Relaxed structures: F-43m CdS(111)A on R-3 ZnGeO3(0001)

4 cells of CdS(111)A on 3 of ZnGeO3(0001), with [01-1] along [10-10]; the film is strained by +3.7% and +3.7% in the plane and −3.4% along its normal. The learned potential PET-MAD placed the film on the substrate, for up to three pairs of terminations. DFT then relaxed up to 6 Å on each side of the interface, with the rest of the substrate held and the rest of the film rigid, and the same atoms of each slab alone.

The strained slab of F-43m CdS(111)A alone (28 Cd and 28 S atoms), relaxed in r2SCAN+rVV10:
56
Lattice="0 8.6005 0 -7.4482 -4.3002 0 0 0 33.6" pbc="T T F"
Cd -7.322 -2.829 6.59
S -4.866 1.518 6.649
Cd -7.328 1.738 6.59
Cd -3.82 3.758 6.591
S -4.864 -2.604 6.656
S -1.303 -0.544 6.651
S -1.19 3.753 6.683
Cd -4.905 -2.675 9.189
Cd -1.222 -0.546 9.185
Cd -4.903 1.578 9.182
Cd -1.192 3.754 9.269
S -6.16 3.752 9.936
S -6.163 -0.546 9.952
S -2.434 1.607 9.952
S -2.434 5.9 9.952
Cd -6.162 -0.546 12.484
Cd -2.438 1.604 12.484
Cd -6.162 3.754 12.484
Cd -2.438 5.904 12.484
S -7.403 -2.695 13.203
S -3.679 -0.545 13.203
S -7.403 1.605 13.203
S -3.679 3.755 13.203
Cd -7.403 -2.696 15.752
Cd -3.679 -0.546 15.752
Cd -7.403 1.604 15.752
Cd -3.679 3.754 15.752
S -4.921 -2.695 16.471
S -1.196 -0.545 16.471
S -4.921 1.605 16.471
S -1.196 3.755 16.471
Cd -4.921 -2.696 19.02
Cd -1.197 -0.546 19.02
Cd -4.921 1.604 19.02
Cd -1.197 3.754 19.02
S -6.162 -0.545 19.739
S -2.438 1.605 19.739
S -6.162 3.755 19.739
S -2.438 5.905 19.739
Cd -6.162 -0.546 22.288
Cd -2.438 1.604 22.288
Cd -6.162 3.754 22.288
Cd -2.438 5.904 22.288
S -3.694 -0.557 22.773
S -7.409 1.6 23.028
S -7.407 -2.72 23.14
S -3.709 3.733 23.146
Cd -3.17 0.476 24.936
Cd -0.11 5.659 25.603
Cd -0.021 1.59 25.791
Cd -3.757 3.665 25.816
S -1.488 -0.733 26.369
S -4.991 1.295 26.425
S -1.315 3.631 26.484
Cd -3.971 -1.26 27.01
S -5.307 5.323 26.959

The interface (28 Cd, 24 Ge, 72 O, 28 S and 24 Zn atoms), relaxed in r2SCAN+rVV10:
176
Lattice="0 8.6005 0 -7.4482 -4.3002 0 0 0 53.76" pbc="T T F"
Zn -4.964 -0.001 6.533
Zn -7.447 4.299 6.533
Zn -2.481 4.299 6.533
O -5.872 -1.62 6.812
O -3.107 0.025 6.809
O -5.917 1.595 6.809
O -0.952 1.595 6.809
O -3.389 2.681 6.812
O -5.59 4.325 6.809
O -0.625 4.325 6.809
O -3.434 5.895 6.809
O -0.906 6.981 6.812
Ge -2.483 -1.434 7.769
Ge -4.966 2.866 7.769
Ge -0.001 2.866 7.769
Ge -4.966 -2.868 7.926
Ge -2.483 1.432 7.926
Ge 0 5.733 7.926
O -6.582 -2.705 8.919
O -4.015 -1.551 8.92
O -6.782 -0.047 8.92
O -1.817 -0.047 8.92
O -4.099 1.595 8.919
O -6.498 2.75 8.92
O -1.532 2.75 8.92
O -4.3 4.253 8.92
O -1.616 5.896 8.919
Zn -4.965 -0.001 9.741
Zn -2.482 4.299 9.741
Zn 0.001 8.599 9.741
Zn -2.483 -1.433 10.635
Zn -4.965 2.867 10.635
Zn 0 2.867 10.635
O -5.615 -1.367 11.422
O -3.457 0.121 11.422
O -5.824 1.246 11.422
O -0.859 1.246 11.422
O -3.132 2.933 11.422
O -5.94 4.421 11.422
O -0.974 4.421 11.422
O -3.342 5.546 11.422
O -0.65 7.234 11.422
Ge -4.965 -2.867 12.331
Ge -2.483 1.433 12.331
Ge 0 5.734 12.331
Ge -4.965 0 12.628
Ge 0 0 12.628
Ge -2.483 4.3 12.628
O -6.474 -2.988 13.536
O -4.316 -1.5 13.536
O -6.589 0.187 13.536
O -1.624 0.187 13.536
O -3.991 1.313 13.536
O -6.798 2.8 13.536
O -1.833 2.8 13.536
O -4.107 4.487 13.536
O -1.509 5.613 13.536
Zn -2.483 -1.433 14.313
Zn -4.965 2.867 14.313
Zn 0 2.867 14.313
Zn -4.965 -2.867 15.241
Zn -2.483 1.433 15.241
Zn 0 5.734 15.241
O -5.94 -1.313 16.018
O -3.342 -0.187 16.018
O -5.615 1.5 16.018
O -0.65 1.5 16.018
O -3.457 2.988 16.018
O -5.824 4.113 16.018
O -0.859 4.113 16.018
O -3.132 5.8 16.018
O -0.974 7.288 16.018
Ge -4.965 0 16.927
Ge 0 0 16.927
Ge -2.483 4.3 16.927
Ge -2.483 -1.433 17.223
Ge -4.965 2.867 17.223
Ge 0 2.867 17.223
O -6.798 -2.933 18.132
O -4.107 -1.246 18.132
O -6.474 -0.121 18.132
O -1.509 -0.121 18.132
O -4.316 1.367 18.132
O -6.589 3.054 18.132
O -1.624 3.054 18.132
O -3.991 4.179 18.132
O -1.833 5.667 18.132
Zn -4.973 -2.871 18.914
Zn -7.446 1.44 18.911
Zn -2.479 1.429 18.912
Zn -4.967 -0.009 19.806
Zn -2.486 4.297 19.811
Zn -0.004 8.594 19.864
O -5.832 -1.6 20.63
O -3.159 0.041 20.629
O -5.916 1.534 20.617
O -0.968 1.565 20.616
O -5.609 4.345 20.615
O -0.884 6.973 20.615
O -3.356 2.705 20.652
O -0.677 4.33 20.654
O -3.428 5.843 20.657
Ge -0.002 2.849 21.633
Ge -4.979 2.861 21.624
Ge -2.479 7.167 21.633
Ge -2.482 1.421 21.784
Ge -4.977 5.724 21.788
Ge -0.001 5.731 21.779
O -6.557 -2.699 22.709
O -1.848 -0.035 22.705
O -6.503 2.709 22.69
O -4.019 -1.606 22.76
O -6.83 -0.031 22.756
O -4.059 1.619 22.759
O -1.535 2.687 22.77
O -4.354 4.268 22.768
O -1.571 5.919 22.768
Zn -2.487 4.292 22.949
Zn -4.969 -0.005 22.951
Zn -0.004 8.59 23.255
S -7.407 4.12 25.488
Cd -5.098 4.096 26.641
Cd -1.108 6.419 26.649
Cd -1.099 1.802 26.673
S -2.433 4.104 27.145
Cd -4.917 -0.206 27.497
S -6.131 1.897 27.645
S -6.121 -2.307 27.67
S -2.493 -0.198 27.663
Cd -2.438 4.083 29.836
Cd -6.162 -2.372 30.183
Cd -2.432 -0.219 30.179
Cd -6.163 1.936 30.167
S -7.401 -0.216 30.811
S -3.677 1.934 30.811
S -7.401 4.084 30.811
S -3.677 6.234 30.811
Cd -7.401 -0.217 33.361
Cd -3.677 1.933 33.361
Cd -7.401 4.083 33.361
Cd -3.677 6.233 33.361
S -4.918 -0.216 34.079
S -1.194 1.934 34.079
S -4.918 4.084 34.079
S -1.194 6.234 34.079
Cd -4.919 -0.217 36.629
Cd -1.194 1.933 36.629
Cd -4.919 4.083 36.629
Cd -1.194 6.233 36.629
S -6.16 -2.366 37.347
S -2.436 -0.216 37.347
S -6.16 1.934 37.347
S -2.436 4.084 37.347
Cd -6.16 -2.367 39.897
Cd -2.436 -0.217 39.897
Cd -6.16 1.933 39.897
Cd -2.436 4.083 39.897
S -7.401 -0.216 40.615
S -3.677 1.934 40.615
S -7.401 4.084 40.615
S -3.677 6.234 40.615
Cd -7.403 -0.228 43.134
Cd -3.689 1.941 43.173
Cd -7.382 4.073 43.173
Cd -3.689 6.206 43.174
S -4.92 4.074 43.846
S -4.908 -0.226 43.88
S -1.202 1.913 43.884
S -1.201 6.235 43.884
Cd -5.439 -0.235 46.372
Cd -0.939 2.369 46.374
Cd -4.92 4.07 46.421
Cd -0.934 5.775 46.374
S -6.141 -2.425 47.264
S -6.135 1.959 47.255
S -2.483 4.073 47.257

The strained slab of F-43m CdS(111)A alone (28 Cd and 28 S atoms), relaxed in r2SCAN+rVV10:
56
Lattice="0 8.6005 0 -7.4482 -4.3002 0 0 0 35.84" pbc="T T F"
S -7.402 -0.234 6.883
Cd -5.214 -0.233 8.312
Cd -1.047 2.17 8.31
Cd -1.049 5.962 8.312
S -2.434 -0.23 8.811
Cd -4.919 4.066 9.223
S -6.132 -2.429 9.348
S -2.489 4.068 9.349
S -6.135 1.962 9.351
Cd -2.44 -0.239 11.439
Cd -6.165 -2.387 11.873
Cd -6.164 1.911 11.875
Cd -2.438 4.062 11.873
S -7.404 -0.237 12.486
S -3.68 1.914 12.486
S -7.404 4.064 12.486
S -3.68 6.214 12.486
Cd -7.404 -0.238 15.035
Cd -3.68 1.912 15.035
Cd -7.404 4.063 15.035
Cd -3.68 6.213 15.035
S -4.921 -0.237 15.754
S -1.197 1.914 15.754
S -4.921 4.064 15.754
S -1.197 6.214 15.754
Cd -4.922 -0.238 18.303
Cd -1.198 1.913 18.303
Cd -4.922 4.063 18.303
Cd -1.198 6.213 18.303
S -6.163 -2.387 19.022
S -2.439 -0.237 19.022
S -6.163 1.914 19.022
S -2.439 4.064 19.022
Cd -6.163 -2.388 21.571
Cd -2.439 -0.238 21.571
Cd -6.163 1.913 21.571
Cd -2.439 4.063 21.571
S -7.404 -0.237 22.29
S -3.68 1.914 22.29
S -7.404 4.064 22.29
S -3.68 6.214 22.29
Cd -7.406 -0.248 24.809
Cd -3.692 1.92 24.848
Cd -7.385 4.053 24.848
Cd -3.692 6.185 24.849
S -4.923 4.053 25.521
S -4.911 -0.247 25.555
S -1.205 1.893 25.558
S -1.204 6.215 25.558
Cd -5.442 -0.255 28.047
Cd -0.942 2.349 28.049
Cd -0.937 5.754 28.049
Cd -4.923 4.049 28.096
S -6.144 -2.446 28.939
S -6.138 1.938 28.93
S -2.486 4.053 28.931
